Relaxed crystal structures

Ba2CaBr6 (P-62m), relaxed in r2SCAN+rVV10:
{"group": "P-62m", "cell": {"a": 8.428, "c": 4.49}, "sites": [["Ca", "1a", 0, 0, 0], ["Ba", "2d", "1/3", "2/3", 0.5], ["Br", "3f", 0.4075, 0, 0], ["Br", "3g", 0.7577, 0, 0.5]]}

Ba2CdBr6 (P-62m), relaxed in r2SCAN+rVV10:
{"group": "P-62m", "cell": {"a": 8.543, "c": 4.253}, "sites": [["Ba", "2c", "1/3", "2/3", 0], ["Cd", "1b", 0, 0, 0.5], ["Br", "3f", 0.234, 0, 0], ["Br", "3g", 0.5798, 0, 0.5]]}

Ba2CdI3Br3 (P31m), relaxed in r2SCAN+rVV10:
{"group": "P31m", "cell": {"a": 8.351, "c": 5.291}, "sites": [["Cd", "1a", 0, 0, 0.15], ["Ba", "2b", "1/3", "2/3", 0.4769], ["I", "3c", 0.3698, 0, -0.0149], ["Br", "3c", 0.7444, 0, 0.488]]}

BaI2 (Pmn21), relaxed in r2SCAN+rVV10:
{"group": "Pmn2_1", "cell": {"a": 5.314, "b": 8.267, "c": 6.531}, "sites": [["Ba", "2a", 0, 0.2239, 0], ["I", "2a", 0, 0.5698, 0.2934], ["I", "2a", 0, 0.0605, 0.5011]]}

BaBr2 (Pbcm), relaxed in r2SCAN+rVV10:
{"group": "Pbcm", "cell": {"a": 7.734, "b": 8.015, "c": 7.03}, "sites": [["Ba", "4d", 0.2341, 0.0389, 0.25], ["Br", "4c", 0.9504, 0.25, 0], ["Br", "4d", 0.37, 0.4215, 0.25]]}

Ba2HgBr6 (P31m), relaxed in r2SCAN+rVV10:
{"group": "P31m", "cell": {"a": 8.94, "c": 4.394}, "sites": [["Hg", "1a", 0, 0, 0.42], ["Ba", "2b", "1/3", "2/3", 0.4655], ["Br", "3c", 0.4073, 0, -0.027], ["Br", "3c", 0.7211, 0, 0.4917]]}

BaBr2 (Pca21), relaxed in r2SCAN:
{"group": "Pca2_1", "cell": {"a": 8.01, "b": 7.736, "c": 7.641}, "sites": [["Ba", "4a", 0.0394, 0.2732, 0.25], ["Br", "4a", 0.3887, 0.0943, 0.1351], ["Br", "4a", 0.2494, 0.5502, -0.0051]]}
